Relaxed structures: amorphous Pr0.5Zr0.5O1.07N0.46 on 4H-SiC

The learned potential PET-MAD made the insulator by melting and quenching. DFT then relaxed each cell, the stacks only partly.

A periodic stack with two interfaces, and hydrogen caps where the channel is cut (C120H24N20O45Pr18Si120Zr18), relaxed in r2SCAN:
365
Lattice="9.2284 5.328 0 -9.2284 5.328 0 0 0 45.5241" pbc="T T T"
Si 1.552 2.576 0.023
Si -0.052 5.375 0.022
Si 1.59 8.022 0.001
C 1.502 4.423 0.534
Si -1.565 8.004 0.505
C 0.001 1.729 0.632
C -3.05 1.788 0.566
C -4.59 4.439 0.599
C -1.536 4.447 0.645
C -7.653 4.461 0.607
C 4.585 4.452 0.551
C -6.11 7.103 0.633
C -3.094 7.085 0.636
C 3.092 7.083 0.554
C 7.662 4.456 0.651
C 0.018 7.142 0.673
Si -3.078 1.779 2.47
Si 0.001 1.763 2.504
Si -4.61 4.432 2.49
Si -1.541 4.431 2.518
Si 1.535 4.433 2.47
Si 4.598 4.449 2.46
Si -7.674 4.451 2.495
Si -6.144 7.106 2.505
Si 3.09 7.097 2.463
Si 7.684 4.459 2.562
Si -3.094 7.095 2.561
Si 0.014 7.106 2.578
C -1.538 0.888 3.142
C 1.538 0.888 3.142
C -6.152 3.552 3.142
C -3.076 3.552 3.142
C 0 3.552 3.142
C 3.076 3.552 3.142
C 6.152 3.552 3.142
C -4.614 6.216 3.142
C -1.538 6.216 3.142
C 1.538 6.216 3.142
C 4.614 6.216 3.142
C 0 8.88 3.142
Si -1.538 0.888 5.036
Si 1.538 0.888 5.036
Si -6.152 3.552 5.036
Si -3.076 3.552 5.036
Si 0 3.552 5.036
Si 3.076 3.552 5.036
Si 6.152 3.552 5.036
Si -4.614 6.216 5.036
Si -1.538 6.216 5.036
Si 1.538 6.216 5.036
Si 4.614 6.216 5.036
Si 0 8.88 5.036
C -3.076 1.776 5.666
C 0 1.776 5.666
C 3.076 1.776 5.666
C -7.69 4.44 5.666
C -4.614 4.44 5.666
C -1.538 4.44 5.666
C 1.538 4.44 5.666
C 4.614 4.44 5.666
C 7.69 4.44 5.666
C -3.076 7.104 5.666
C 0 7.104 5.666
C 3.076 7.104 5.666
Si -3.076 1.776 7.554
Si 0 1.776 7.554
Si 3.076 1.776 7.554
Si -7.69 4.44 7.554
Si -4.614 4.44 7.554
Si -1.538 4.44 7.554
Si 1.538 4.44 7.554
Si 4.614 4.44 7.554
Si 7.69 4.44 7.554
Si -3.076 7.104 7.554
Si 0 7.104 7.554
Si 3.076 7.104 7.554
C 0 0 8.178
C -4.614 2.664 8.178
C -1.538 2.664 8.178
C 1.538 2.664 8.178
C 4.614 2.664 8.178
C -6.152 5.328 8.178
C -3.076 5.328 8.178
C 0 5.328 8.178
C 3.076 5.328 8.178
C 6.152 5.328 8.178
C -1.538 7.992 8.178
C 1.538 7.992 8.178
Si 0 0 10.071
Si -4.614 2.664 10.071
Si -1.538 2.664 10.071
Si 1.538 2.664 10.071
Si 4.614 2.664 10.071
Si -6.152 5.328 10.071
Si -3.076 5.328 10.071
Si 0 5.328 10.071
Si 3.076 5.328 10.071
Si 6.152 5.328 10.071
Si -1.538 7.992 10.071
Si 1.538 7.992 10.071
C -3.076 1.776 10.702
C 0 1.776 10.702
C 3.076 1.776 10.702
C -7.69 4.44 10.702
C -4.614 4.44 10.702
C -1.538 4.44 10.702
C 1.538 4.44 10.702
C 4.614 4.44 10.702
C 7.69 4.44 10.702
C -3.076 7.104 10.702
C 0 7.104 10.702
C 3.076 7.104 10.702
H -3.076 1.776 11.772
H 0 1.776 11.772
H 3.076 1.776 11.772
H -7.69 4.44 11.772
H -4.614 4.44 11.772
H -1.538 4.44 11.772
H 1.538 4.44 11.772
H 4.614 4.44 11.772
H 7.69 4.44 11.772
H -3.076 7.104 11.772
H 0 7.104 11.772
H 3.076 7.104 11.772
H -3.076 1.776 15.632
H 0 1.776 15.632
H 3.076 1.776 15.632
H -7.69 4.44 15.632
H -4.614 4.44 15.632
H -1.538 4.44 15.632
H 1.538 4.44 15.632
H 4.614 4.44 15.632
H 7.69 4.44 15.632
H -3.076 7.104 15.632
H 0 7.104 15.632
H 3.076 7.104 15.632
C -3.076 1.776 16.702
C 0 1.776 16.702
C 3.076 1.776 16.702
C -7.69 4.44 16.702
C -4.614 4.44 16.702
C -1.538 4.44 16.702
C 1.538 4.44 16.702
C 4.614 4.44 16.702
C 7.69 4.44 16.702
C -3.076 7.104 16.702
C 0 7.104 16.702
C 3.076 7.104 16.702
Si 0 0 17.333
Si -4.614 2.664 17.333
Si -1.538 2.664 17.333
Si 1.538 2.664 17.333
Si 4.614 2.664 17.333
Si -6.152 5.328 17.333
Si -3.076 5.328 17.333
Si 0 5.328 17.333
Si 3.076 5.328 17.333
Si 6.152 5.328 17.333
Si -1.538 7.992 17.333
Si 1.538 7.992 17.333
C 0 0 19.227
C -4.614 2.664 19.227
C -1.538 2.664 19.227
C 1.538 2.664 19.227
C 4.614 2.664 19.227
C -6.152 5.328 19.227
C -3.076 5.328 19.227
C 0 5.328 19.227
C 3.076 5.328 19.227
C 6.152 5.328 19.227
C -1.538 7.992 19.227
C 1.538 7.992 19.227
Si -3.076 1.776 19.85
Si 0 1.776 19.85
Si 3.076 1.776 19.85
Si -7.69 4.44 19.85
Si -4.614 4.44 19.85
Si -1.538 4.44 19.85
Si 1.538 4.44 19.85
Si 4.614 4.44 19.85
Si 7.69 4.44 19.85
Si -3.076 7.104 19.85
Si 0 7.104 19.85
Si 3.076 7.104 19.85
C -3.076 1.776 21.738
C 0 1.776 21.738
C 3.076 1.776 21.738
C -7.69 4.44 21.738
C -4.614 4.44 21.738
C -1.538 4.44 21.738
C 1.538 4.44 21.738
C 4.614 4.44 21.738
C 7.69 4.44 21.738
C -3.076 7.104 21.738
C 0 7.104 21.738
C 3.076 7.104 21.738
Si -1.538 0.888 22.368
Si 1.538 0.888 22.368
Si -6.152 3.552 22.368
Si -3.076 3.552 22.368
Si 0 3.552 22.368
Si 3.076 3.552 22.368
Si 6.152 3.552 22.368
Si -4.614 6.216 22.368
Si -1.538 6.216 22.368
Si 1.538 6.216 22.368
Si 4.614 6.216 22.368
Si 0 8.88 22.368
C -1.538 0.888 24.262
C 1.538 0.888 24.262
C -6.152 3.552 24.262
C -3.076 3.552 24.262
C 0 3.552 24.262
C 3.076 3.552 24.262
C 6.152 3.552 24.262
C -4.614 6.216 24.262
C -1.538 6.216 24.262
C 1.538 6.216 24.262
C 4.614 6.216 24.262
C 0 8.88 24.262
Si -4.632 4.441 24.821
Si -3.082 7.12 24.818
Si 3.058 1.784 24.925
Si -1.531 4.421 24.855
Si 1.547 4.45 24.949
Si 4.613 4.443 24.885
Si 0.01 7.103 24.902
Si 3.071 7.099 24.878
Si 6.147 7.09 24.914
Si -1.52 9.758 24.914
Si -0.011 1.77 24.982
Si -7.677 4.443 24.952
C 4.641 4.443 26.745
C -4.63 4.471 26.714
C -3.094 7.126 26.707
C 3.062 7.111 26.731
C 3.054 1.816 26.809
C -1.561 4.402 26.798
C -0.001 7.072 26.773
C 6.102 7.082 26.814
C -1.49 9.712 26.792
C -0.043 1.772 26.943
C -7.62 4.427 26.867
C 1.548 4.476 26.89
Si -3.088 5.35 26.891
Si -4.684 2.714 27.316
Si 4.608 2.698 27.377
Si 6.212 5.251 27.407
Si 3.166 5.375 27.425
Si -1.524 7.918 27.407
Si -0.053 5.322 27.47
Si 1.532 7.94 27.453
Si -1.661 2.631 27.601
Si 1.518 2.697 27.577
Si -6.08 5.415 27.551
Si 0.051 10.572 27.557
O -4.819 2.951 28.943
O 4.756 2.772 28.99
O -1.667 7.558 28.981
O -0.331 5.208 29.075
N 6.311 5.197 29.114
O 3.452 5.586 29.054
O 1.543 7.696 29.073
N -5.716 5.585 29.229
N 0.156 10.345 29.239
N -2.053 2.694 29.32
N 1.565 2.783 29.298
Zr 5.312 6.688 29.864
Pr -2.967 4.839 29.992
Zr 3.264 2.181 30.257
Pr -0.239 1.435 30.449
Pr 1.521 5.537 30.395
Pr -7.016 4.062 30.552
Pr -2.216 8.906 30.613
O -4.55 3.938 31.71
O 2.73 3.94 31.669
O -4.211 7.967 31.689
O 5.336 6.261 31.786
O -6.866 6.372 31.815
O -2.361 5.803 32.018
O 2.214 7.294 31.999
O -0.626 10.146 32.048
Zr 4.362 4.271 32.861
Zr -4.212 2.616 33.174
Pr -4.587 6.06 33.151
N 0.598 4.914 33.353
Pr 1.407 2.667 33.459
O -0.287 7.503 33.561
O 6.296 4.339 33.74
Zr -1.408 5.416 33.772
Zr 1.643 6.599 33.774
Zr -0.842 9.371 33.874
N -2.54 3.598 34.048
O 3.902 6.039 34.044
N 3.564 2.981 34.278
N -5.165 3.713 34.733
O -3.079 6.545 34.83
N -8.449 4.931 34.87
O -2.42 1.407 35.762
O 0.785 2.583 35.827
Zr -6.907 4.03 35.823
Pr 5.399 4.99 35.838
O -0.729 5.998 35.825
O 1.911 7.284 35.751
Zr -3.433 3.282 36.062
O -1.673 9.048 36.102
Pr 3.094 2.42 36.559
Zr -2.258 7.117 36.573
Pr -0.44 0.686 36.699
O -6.201 5.541 36.977
Pr 0.005 4.296 37.065
O -2.748 4.785 37.276
N 4.659 7.222 37.297
O 2.42 4.771 37.448
O -4.013 8.098 37.545
Zr 2.75 6.881 37.65
O 1.826 8.688 38.045
O -1.288 2.598 38.16
O -1.703 7.006 38.667
O 1.937 2.385 38.753
O 0.288 0.325 38.963
Pr -6.48 5.458 39.322
Pr 5.773 6.503 39.444
Zr 2.432 4.273 39.541
N 6.853 4.475 39.476
Pr -0.11 8.694 39.529
O 2.963 6.322 39.623
Pr -2.315 4.899 39.655
Zr -3.463 8.193 39.665
Zr -0.081 2.205 39.808
N 0.447 4.265 40.106
N -4.383 5.474 40.558
N 4.029 3.583 40.69
O -2.002 2.514 40.866
O -7.408 4.369 41.244
O 0.406 7.338 41.336
O 0.876 1.777 41.503
O -2.624 7.368 41.493
O 4.9 6.349 41.554
Pr 2.815 7.523 42.086
Zr -4.158 6.297 42.51
Pr 0.674 3.985 42.647
Zr 4.548 4.438 42.634
Zr -2.941 1.88 42.836
Zr -7.782 5.684 42.781
Pr -0.795 7.872 43.046
N 2.883 5.202 43.556
N -4.53 2.743 43.688
N 6.168 5.327 43.723
N -4.497 7.967 43.724
O -5.981 5.42 43.82
N -0.09 10.317 43.778
O 1.564 2.303 43.937
O -1.333 2.802 43.873
O -2.998 5.438 43.865
O -0.225 5.657 43.946
O 1.484 7.987 43.914
Si 3.022 5.315 45.31
Si -4.598 2.68 45.385
Si 4.615 2.682 45.428
Si 6.127 5.333 45.428
Si -1.475 2.681 45.516
Si -6.089 5.345 45.497
Si -3.051 5.305 45.504
Si -0.011 10.598 45.454

A periodic stack with two interfaces, and hydrogen caps where the channel is cut (C120H24N20O45Pr18Si120Zr18), relaxed in r2SCAN:
365
Lattice="9.2284 5.328 0 -9.2284 5.328 0 0 0 45.4327" pbc="T T T"
Si -3.048 5.338 0.037
Si -1.541 7.987 0.026
Si 4.597 7.963 0.393
C -0.01 1.762 0.602
C -7.69 4.44 0.557
C -4.608 4.433 0.6
C -1.535 4.422 0.631
C 1.547 4.427 0.586
C 4.618 4.416 0.605
C -6.159 7.069 0.573
C 0.001 7.102 0.636
C 3.049 7.09 0.634
C 6.15 7.067 0.614
C -1.524 9.769 0.608
C -3.076 7.094 0.658
Si 0.004 1.774 2.49
Si -7.696 4.447 2.467
Si -4.617 4.448 2.542
Si -1.528 4.439 2.509
Si 1.542 4.432 2.481
Si 4.613 4.428 2.491
Si -6.16 7.096 2.472
Si -3.073 7.105 2.518
Si -0.002 7.105 2.505
Si 3.062 7.096 2.547
Si -1.533 9.764 2.497
Si 6.159 7.092 2.552
C -1.538 0.888 3.142
C 1.538 0.888 3.142
C -6.152 3.552 3.142
C -3.076 3.552 3.142
C 0 3.552 3.142
C 3.076 3.552 3.142
C 6.152 3.552 3.142
C -4.614 6.216 3.142
C -1.538 6.216 3.142
C 1.538 6.216 3.142
C 4.614 6.216 3.142
C 0 8.88 3.142
Si -1.538 0.888 5.036
Si 1.538 0.888 5.036
Si -6.152 3.552 5.036
Si -3.076 3.552 5.036
Si 0 3.552 5.036
Si 3.076 3.552 5.036
Si 6.152 3.552 5.036
Si -4.614 6.216 5.036
Si -1.538 6.216 5.036
Si 1.538 6.216 5.036
Si 4.614 6.216 5.036
Si 0 8.88 5.036
C -3.076 1.776 5.666
C 0 1.776 5.666
C 3.076 1.776 5.666
C -7.69 4.44 5.666
C -4.614 4.44 5.666
C -1.538 4.44 5.666
C 1.538 4.44 5.666
C 4.614 4.44 5.666
C 7.69 4.44 5.666
C -3.076 7.104 5.666
C 0 7.104 5.666
C 3.076 7.104 5.666
Si -3.076 1.776 7.554
Si 0 1.776 7.554
Si 3.076 1.776 7.554
Si -7.69 4.44 7.554
Si -4.614 4.44 7.554
Si -1.538 4.44 7.554
Si 1.538 4.44 7.554
Si 4.614 4.44 7.554
Si 7.69 4.44 7.554
Si -3.076 7.104 7.554
Si 0 7.104 7.554
Si 3.076 7.104 7.554
C 0 0 8.178
C -4.614 2.664 8.178
C -1.538 2.664 8.178
C 1.538 2.664 8.178
C 4.614 2.664 8.178
C -6.152 5.328 8.178
C -3.076 5.328 8.178
C 0 5.328 8.178
C 3.076 5.328 8.178
C 6.152 5.328 8.178
C -1.538 7.992 8.178
C 1.538 7.992 8.178
Si 0 0 10.071
Si -4.614 2.664 10.071
Si -1.538 2.664 10.071
Si 1.538 2.664 10.071
Si 4.614 2.664 10.071
Si -6.152 5.328 10.071
Si -3.076 5.328 10.071
Si 0 5.328 10.071
Si 3.076 5.328 10.071
Si 6.152 5.328 10.071
Si -1.538 7.992 10.071
Si 1.538 7.992 10.071
C -3.076 1.776 10.702
C 0 1.776 10.702
C 3.076 1.776 10.702
C -7.69 4.44 10.702
C -4.614 4.44 10.702
C -1.538 4.44 10.702
C 1.538 4.44 10.702
C 4.614 4.44 10.702
C 7.69 4.44 10.702
C -3.076 7.104 10.702
C 0 7.104 10.702
C 3.076 7.104 10.702
H -3.076 1.776 11.772
H 0 1.776 11.772
H 3.076 1.776 11.772
H -7.69 4.44 11.772
H -4.614 4.44 11.772
H -1.538 4.44 11.772
H 1.538 4.44 11.772
H 4.614 4.44 11.772
H 7.69 4.44 11.772
H -3.076 7.104 11.772
H 0 7.104 11.772
H 3.076 7.104 11.772
H -3.076 1.776 15.632
H 0 1.776 15.632
H 3.076 1.776 15.632
H -7.69 4.44 15.632
H -4.614 4.44 15.632
H -1.538 4.44 15.632
H 1.538 4.44 15.632
H 4.614 4.44 15.632
H 7.69 4.44 15.632
H -3.076 7.104 15.632
H 0 7.104 15.632
H 3.076 7.104 15.632
C -3.076 1.776 16.702
C 0 1.776 16.702
C 3.076 1.776 16.702
C -7.69 4.44 16.702
C -4.614 4.44 16.702
C -1.538 4.44 16.702
C 1.538 4.44 16.702
C 4.614 4.44 16.702
C 7.69 4.44 16.702
C -3.076 7.104 16.702
C 0 7.104 16.702
C 3.076 7.104 16.702
Si 0 0 17.333
Si -4.614 2.664 17.333
Si -1.538 2.664 17.333
Si 1.538 2.664 17.333
Si 4.614 2.664 17.333
Si -6.152 5.328 17.333
Si -3.076 5.328 17.333
Si 0 5.328 17.333
Si 3.076 5.328 17.333
Si 6.152 5.328 17.333
Si -1.538 7.992 17.333
Si 1.538 7.992 17.333
C 0 0 19.227
C -4.614 2.664 19.227
C -1.538 2.664 19.227
C 1.538 2.664 19.227
C 4.614 2.664 19.227
C -6.152 5.328 19.227
C -3.076 5.328 19.227
C 0 5.328 19.227
C 3.076 5.328 19.227
C 6.152 5.328 19.227
C -1.538 7.992 19.227
C 1.538 7.992 19.227
Si -3.076 1.776 19.85
Si 0 1.776 19.85
Si 3.076 1.776 19.85
Si -7.69 4.44 19.85
Si -4.614 4.44 19.85
Si -1.538 4.44 19.85
Si 1.538 4.44 19.85
Si 4.614 4.44 19.85
Si 7.69 4.44 19.85
Si -3.076 7.104 19.85
Si 0 7.104 19.85
Si 3.076 7.104 19.85
C -3.076 1.776 21.738
C 0 1.776 21.738
C 3.076 1.776 21.738
C -7.69 4.44 21.738
C -4.614 4.44 21.738
C -1.538 4.44 21.738
C 1.538 4.44 21.738
C 4.614 4.44 21.738
C 7.69 4.44 21.738
C -3.076 7.104 21.738
C 0 7.104 21.738
C 3.076 7.104 21.738
Si -1.538 0.888 22.369
Si 1.538 0.888 22.369
Si -6.152 3.552 22.369
Si -3.076 3.552 22.369
Si 0 3.552 22.369
Si 3.076 3.552 22.369
Si 6.152 3.552 22.369
Si -4.614 6.216 22.369
Si -1.538 6.216 22.369
Si 1.538 6.216 22.369
Si 4.614 6.216 22.369
Si 0 8.88 22.369
C -1.538 0.888 24.262
C 1.538 0.888 24.262
C -6.152 3.552 24.262
C -3.076 3.552 24.262
C 0 3.552 24.262
C 3.076 3.552 24.262
C 6.152 3.552 24.262
C -4.614 6.216 24.262
C -1.538 6.216 24.262
C 1.538 6.216 24.262
C 4.614 6.216 24.262
C 0 8.88 24.262
Si -0.01 7.098 24.844
Si 3.084 7.107 24.824
Si -3.065 1.776 24.944
Si 0.002 1.779 24.907
Si -4.613 4.449 24.904
Si -1.539 4.442 24.914
Si 1.54 4.436 24.89
Si 4.606 4.44 24.939
Si 7.682 4.442 24.937
Si -7.699 4.456 24.858
Si -6.148 7.091 24.907
Si -3.07 7.103 24.904
C -0.003 7.099 26.744
C 3.079 7.15 26.708
C 0.031 1.797 26.793
C -7.737 4.468 26.787
C -4.633 4.452 26.784
C -1.536 4.472 26.81
C 1.544 4.46 26.765
C -6.148 7.063 26.781
C -3.043 7.098 26.778
C -3.057 1.783 26.886
C 7.685 4.439 26.855
C 4.578 4.459 26.869
Si 1.517 8.014 26.992
Si -4.624 2.701 27.391
Si 1.602 2.689 27.382
Si -3.102 5.329 27.436
Si 0.031 5.337 27.434
Si 3.011 5.418 27.412
Si -4.598 7.94 27.412
Si -0.032 0.045 27.483
Si -1.468 2.717 27.469
Si -6.192 5.275 27.526
Si -1.522 7.976 27.465
Si 6.145 5.296 27.584
O 1.721 2.764 29.029
O 0.119 5.482 29.03
O 2.857 5.785 29.01
O 4.443 7.986 29.021
O -0.018 0.178 29.129
O -3.216 5.271 29.091
N -4.539 7.749 29.084
O -1.343 7.834 29.083
N -1.245 2.828 29.186
N -6.336 5.03 29.219
N 6.129 5.217 29.306
Zr 0.282 2.082 30.225
Pr 4.059 4.256 30.232
Zr -5.045 6.176 30.193
Pr -3.075 1.957 30.263
Pr -1.459 5.54 30.567
Pr 2.639 7.788 30.603
Pr -1.34 9.397 30.761
N 3.483 2.316 31.683
O -0.008 3.588 31.672
O -0.473 0.839 31.923
O -3.887 5.529 31.91
O 0.929 8.864 31.965
N 4.73 7.862 32.11
O 2.669 5.975 32.221
N -1.793 7.446 32.17
O 5.403 4.475 32.372
Zr -3.84 7.634 32.649
Pr 1.963 3.866 32.969
Zr -8.245 5.209 33.272
Zr -4.5 4.154 33.369
Zr 4.523 6.278 33.465
O -6.354 4.841 33.8
Pr 0.026 7.201 33.763
Pr -1.086 2.623 33.872
O 1.206 1.855 34.141
O 0.192 4.733 34.355
O 6.308 6.329 34.508
O -4.238 7.482 34.559
N -2.961 4.293 34.666
O 3.691 4.835 34.875
N 0.423 9.477 34.886
N 3.978 7.808 35.003
Pr 6.324 4.152 35.577
O -1.566 7.332 35.665
Zr 2.476 9.181 35.74
Pr 2.759 2.296 36.034
N 1.39 7.074 36.066
Zr -3.556 6.092 36.155
N -1.201 2.486 36.298
Zr -3.291 2.959 36.28
N -5.507 5.38 36.442
Zr 3.089 6.127 36.41
Pr -0.245 4.911 36.637
Zr -0.202 8.383 37.006
O 2.138 4.477 37.219
O -4.095 7.911 37.182
N -2.806 4.665 37.376
N 7.721 4.632 37.54
O 4.535 7.013 37.728
Zr -0.461 1.548 37.916
N 1.52 1.589 37.936
O 1.565 9.145 37.873
O -0.79 7.05 38.431
O -0.376 3.469 38.845
Pr -6.118 5.335 39.02
Pr -3.038 8.802 39.253
Pr 1.991 3.528 39.468
Pr -2.032 5.096 39.551
O 4.309 4.811 39.849
Zr 4.41 6.95 39.91
O -4.403 3.762 40.083
Pr 0.338 8.587 40.229
O 3.003 1.857 40.801
O -2.959 6.894 40.827
O 2.676 7.107 40.821
O -7.363 4.752 40.904
N 7.593 4.419 40.951
O -0.178 6.739 41.391
O -0.055 1.733 41.538
O 1.372 4.413 41.489
O 5.693 6.808 41.472
O -1.891 4.37 41.723
Pr 4.53 4.226 42.335
Zr 7.618 5.876 42.278
Zr -7.287 6.194 42.309
Pr -4.175 3.789 42.427
Zr -0.16 3.569 42.533
Zr 1.606 6.275 42.549
Zr -1.828 6.506 42.537
N -6.042 5.184 43.561
O -0.018 0.057 43.681
O 1.421 2.568 43.731
N -0.063 5.352 43.692
N 3.124 5.449 43.666
O -1.648 2.591 43.785
O 6.213 5.274 43.766
O -3.062 5.351 43.834
O -4.56 7.907 43.788
O 1.54 7.88 43.771
O -1.596 7.965 43.834
Si -6.15 5.298 45.258
Si 0.001 10.649 45.335
Si 1.535 2.641 45.387
Si -1.544 2.653 45.427
Si -0.001 5.332 45.4
Si 3.096 5.308 45.354
Si 6.154 5.267 45.406
Si -4.611 7.949 45.396
Si 1.51 7.998 45.39
